Relaxed surfaces of MnZn3Ni4 (I4/mmm)

Miller indices refer to the conventional cell with roughly a = 5.4 Å, c = 6.4 Å. A slab's termination, or an adsorbate's site, needn't be the most stable one. Unless it was free, the lattice is the bulk crystal's, which may come from another functional.

A (101) slab with H added as an adsorbate (1 H, 9 Mn, 36 Ni and 27 Zn atoms, net moment 41.5 μB), relaxed in RPBE with the first 36 atoms held:
73
Lattice="7.3193 4.6253 0 -0.7247 9.2506 0 0 0 24.8812" pbc="T T F"
Zn 2.919 1.845 5.788
Zn 1.505 4.187 5.792
Zn 6.626 4.187 5.792
Zn -0.004 6.47 5.788
Zn 5.117 6.47 5.788
Zn 3.703 8.812 5.792
Ni 0.371 1.872 6.013
Ni 4.048 4.157 6.013
Ni 2.569 6.497 6.013
Ni 1.125 8.782 6.013
Ni 6.246 8.782 6.013
Ni 4.767 11.123 6.013
Mn 1.467 0.927 7.999
Ni 2.561 3.224 7.997
Ni 1.089 5.555 7.997
Mn 3.665 5.552 7.999
Ni 6.21 5.555 7.997
Ni -0.362 7.85 7.997
Ni 4.76 7.85 7.997
Ni 3.287 10.18 7.997
Mn 5.863 10.177 7.999
Zn 0.02 3.249 8.051
Zn 5.141 3.249 8.051
Zn 2.219 7.874 8.051
Ni 1.087 2.305 10.13
Zn 3.648 2.305 10.13
Zn 2.186 4.618 10.13
Ni 4.747 4.618 10.13
Zn 7.307 4.618 10.13
Zn 0.725 6.93 10.13
Ni 3.285 6.93 10.13
Zn 5.846 6.93 10.13
Ni 1.824 9.243 10.13
Zn 4.384 9.243 10.13
Ni 6.945 9.243 10.13
Ni 5.483 11.556 10.13
Ni 3.286 3.692 12.225
Ni 1.826 6.002 12.233
Ni 6.94 6.013 12.222
Ni 0.366 8.313 12.222
Ni 5.48 8.323 12.233
Ni 4.021 10.634 12.225
Zn 2.188 1.382 12.261
Mn 0.728 3.698 12.273
Mn 5.85 3.697 12.279
Zn 4.385 6.007 12.269
Mn 2.927 8.321 12.273
Zn 6.583 10.632 12.269
Zn 0.647 0.409 14.298
Zn 4.322 2.731 14.332
Zn 2.863 5.016 14.334
Zn 1.402 7.345 14.326
Zn 6.511 7.364 14.326
Zn 5.035 9.684 14.334
Ni 1.772 2.73 14.409
Ni 0.315 5.052 14.414
Ni 5.431 5.06 14.423
Ni 3.973 7.367 14.414
Ni 2.502 9.679 14.409
Ni 6.177 11.983 14.423
Ni 0.309 1.779 16.338
Ni 1.015 8.766 16.338
Ni 3.961 4.101 16.427
Ni 2.521 6.388 16.355
Ni 6.127 8.785 16.355
Ni 4.68 11.067 16.427
Mn 2.836 1.792 16.592
Zn 1.374 4.103 16.627
Zn 6.527 4.124 16.618
Mn -0.054 6.433 16.577
Mn 5.063 6.44 16.577
Zn 3.57 8.73 16.627
H 4.34 2.742 17.38

A (101) slab with CO added as an adsorbate (1 C, 9 Mn, 36 Ni, 1 O and 27 Zn atoms, net moment 41.3 μB), relaxed in RPBE with the first 36 atoms held:
74
Lattice="7.3193 4.6253 0 -0.7247 9.2506 0 0 0 24.8812" pbc="T T F"
Mn 2.872 1.815 5.807
Zn 1.388 4.113 5.752
Zn 6.509 4.113 5.752
Mn -0.051 6.44 5.807
Mn 5.07 6.44 5.807
Zn 3.586 8.738 5.752
Ni 0.321 1.785 6.014
Ni 3.949 4.149 6.014
Ni 2.519 6.411 6.014
Ni 1.026 8.774 6.014
Ni 6.147 8.774 6.014
Ni 4.717 11.036 6.014
Ni 1.78 2.741 7.977
Zn 4.327 2.735 8.039
Ni 0.316 5.056 7.977
Ni 5.437 5.056 7.977
Zn 1.404 7.36 8.039
Ni 3.978 7.366 7.977
Zn 6.525 7.36 8.039
Ni 2.515 9.682 7.977
Ni 6.176 11.991 7.977
Zn 0.658 0.416 8.055
Zn 2.856 5.041 8.055
Zn 5.054 9.666 8.055
Zn 2.186 1.381 10.13
Mn 0.725 3.694 10.13
Ni 3.285 3.694 10.13
Mn 5.846 3.694 10.13
Ni 1.824 6.007 10.13
Zn 4.384 6.007 10.13
Ni 6.945 6.007 10.13
Ni 0.362 8.319 10.13
Mn 2.923 8.319 10.13
Ni 5.483 8.319 10.13
Ni 4.022 10.632 10.13
Zn 6.583 10.632 10.13
Ni 1.143 2.325 12.233
Ni -0.331 4.662 12.231
Ni 4.805 4.66 12.245
Ni 3.353 6.95 12.237
Ni 1.871 9.287 12.229
Ni 5.544 11.593 12.245
Zn 0.068 0.043 12.272
Zn 3.741 2.368 12.274
Zn 2.27 4.666 12.264
Zn 0.821 6.988 12.276
Zn 5.94 6.984 12.278
Zn 4.465 9.295 12.256
Zn 0.747 3.707 14.302
Zn 2.947 8.327 14.3
Ni 3.334 3.741 14.407
Zn 5.871 3.724 14.363
Ni 1.885 6.024 14.396
Mn 4.438 6.028 14.395
Ni 6.982 6.013 14.43
Ni 0.399 8.354 14.409
Ni 5.519 8.354 14.393
Ni 4.085 10.645 14.386
Mn 1.508 10.657 14.37
Mn 6.626 10.656 14.373
Ni 1.827 2.805 16.354
Ni 0.397 5.083 16.362
Ni 4.03 7.434 16.362
Ni 2.606 9.677 16.358
Ni 6.262 12.005 16.382
Zn 3.635 11.97 16.533
Zn 2.951 5.112 16.569
Ni 5.559 5.058 16.581
Zn 1.476 7.387 16.596
Zn 6.589 7.417 16.569
Zn 0.087 9.735 16.575
Zn 5.172 9.723 16.593
C 5.647 4.838 18.335
O 5.677 4.733 19.492

A (101) slab with CO added as an adsorbate (1 C, 9 Mn, 36 Ni, 1 O and 27 Zn atoms, net moment 41.9 μB), relaxed in RPBE with the first 36 atoms held:
74
Lattice="7.3193 4.6253 0 -0.7247 9.2506 0 0 0 24.8812" pbc="T T F"
Zn 2.919 1.845 5.788
Zn 1.505 4.187 5.792
Zn 6.626 4.187 5.792
Zn -0.004 6.47 5.788
Zn 5.117 6.47 5.788
Zn 3.703 8.812 5.792
Ni 0.371 1.872 6.013
Ni 4.048 4.157 6.013
Ni 2.569 6.497 6.013
Ni 1.125 8.782 6.013
Ni 6.246 8.782 6.013
Ni 4.767 11.123 6.013
Mn 1.467 0.927 7.999
Ni 2.561 3.224 7.997
Ni 1.089 5.555 7.997
Mn 3.665 5.552 7.999
Ni 6.21 5.555 7.997
Ni -0.362 7.85 7.997
Ni 4.76 7.85 7.997
Ni 3.287 10.18 7.997
Mn 5.863 10.177 7.999
Zn 0.02 3.249 8.051
Zn 5.141 3.249 8.051
Zn 2.219 7.874 8.051
Ni 1.087 2.305 10.13
Zn 3.648 2.305 10.13
Zn 2.186 4.618 10.13
Ni 4.747 4.618 10.13
Zn 7.307 4.618 10.13
Zn 0.725 6.93 10.13
Ni 3.285 6.93 10.13
Zn 5.846 6.93 10.13
Ni 1.824 9.243 10.13
Zn 4.384 9.243 10.13
Ni 6.945 9.243 10.13
Ni 5.483 11.556 10.13
Ni 3.239 3.662 12.234
Ni 1.788 5.971 12.216
Ni 6.908 5.967 12.217
Ni 0.316 8.307 12.222
Ni 5.424 8.309 12.232
Ni 3.981 10.595 12.23
Zn 2.117 1.337 12.281
Mn 0.627 3.634 12.286
Zn 4.311 5.959 12.269
Mn 2.83 8.265 12.288
Zn 6.509 10.587 12.273
Mn 5.031 12.884 12.279
Zn 0.029 0.022 14.324
Zn 2.23 4.646 14.316
Zn 0.789 6.97 14.287
Zn 5.909 6.973 14.288
Zn 2.991 11.57 14.347
Ni 1.134 2.324 14.439
Ni -0.347 4.649 14.435
Ni 4.774 4.648 14.417
Ni 3.335 6.956 14.431
Zn 4.413 9.284 14.366
Ni 5.524 11.568 14.433
Ni 1.869 9.295 14.468
Ni 1.135 5.597 16.349
Ni -0.293 7.863 16.344
Ni 2.602 3.273 16.357
Ni 6.244 5.621 16.352
Ni 4.841 7.84 16.36
Mn 1.456 0.948 16.604
Zn 0.059 3.276 16.648
Zn 5.201 3.312 16.576
Mn 3.691 5.572 16.585
Zn 2.238 7.868 16.606
Ni 3.323 10.198 16.564
Mn 5.93 10.192 16.594
C 3.483 10.162 18.319
O 3.555 10.147 19.48

A (101) slab (9 Mn, 36 Ni and 27 Zn atoms, net moment 41.6 μB), relaxed in RPBE with the first 36 atoms held:
72
Lattice="7.3193 4.6253 0 -0.7247 9.2506 0 0 0 24.8812" pbc="T T F"
Mn 2.872 1.815 5.807
Zn 1.388 4.113 5.752
Zn 6.509 4.113 5.752
Mn -0.051 6.44 5.807
Mn 5.07 6.44 5.807
Zn 3.586 8.738 5.752
Ni 0.321 1.785 6.014
Ni 3.949 4.149 6.014
Ni 2.519 6.411 6.014
Ni 1.026 8.774 6.014
Ni 6.147 8.774 6.014
Ni 4.717 11.036 6.014
Ni 1.78 2.741 7.977
Zn 4.327 2.735 8.039
Ni 0.316 5.056 7.977
Ni 5.437 5.056 7.977
Zn 1.404 7.36 8.039
Ni 3.978 7.366 7.977
Zn 6.525 7.36 8.039
Ni 2.515 9.682 7.977
Ni 6.176 11.991 7.977
Zn 0.658 0.416 8.055
Zn 2.856 5.041 8.055
Zn 5.054 9.666 8.055
Zn 2.186 1.381 10.13
Mn 0.725 3.694 10.13
Ni 3.285 3.694 10.13
Mn 5.846 3.694 10.13
Ni 1.824 6.007 10.13
Zn 4.384 6.007 10.13
Ni 6.945 6.007 10.13
Ni 0.362 8.319 10.13
Mn 2.923 8.319 10.13
Ni 5.483 8.319 10.13
Ni 4.022 10.632 10.13
Zn 6.583 10.632 10.13
Ni 1.119 2.315 12.225
Ni -0.352 4.641 12.225
Ni 4.77 4.641 12.225
Ni 3.317 6.94 12.225
Ni 1.847 9.266 12.225
Ni 5.516 11.565 12.225
Zn 0.044 0.028 12.273
Zn 3.711 2.345 12.282
Zn 2.242 4.653 12.272
Zn 0.789 6.97 12.282
Zn 5.91 6.97 12.282
Zn 4.44 9.277 12.271
Zn 0.685 3.667 14.31
Zn 2.883 8.293 14.31
Zn 5.081 12.918 14.31
Ni 3.261 3.691 14.414
Ni 1.811 5.984 14.414
Mn 4.36 5.991 14.368
Ni 6.933 5.985 14.415
Ni 0.339 8.316 14.414
Ni 5.458 8.317 14.413
Mn 1.438 10.615 14.369
Ni 4.01 10.608 14.412
Mn 6.558 10.615 14.369
Ni 1.752 2.746 16.362
Ni 0.311 5.028 16.363
Ni 5.433 5.023 16.362
Ni 3.95 7.371 16.362
Ni 2.51 9.65 16.363
Ni 6.149 11.995 16.362
Zn 2.889 5.059 16.6
Zn 1.381 7.343 16.601
Zn 6.502 7.343 16.599
Zn -0.032 9.685 16.599
Zn 5.087 9.685 16.601
Zn 3.577 11.966 16.598
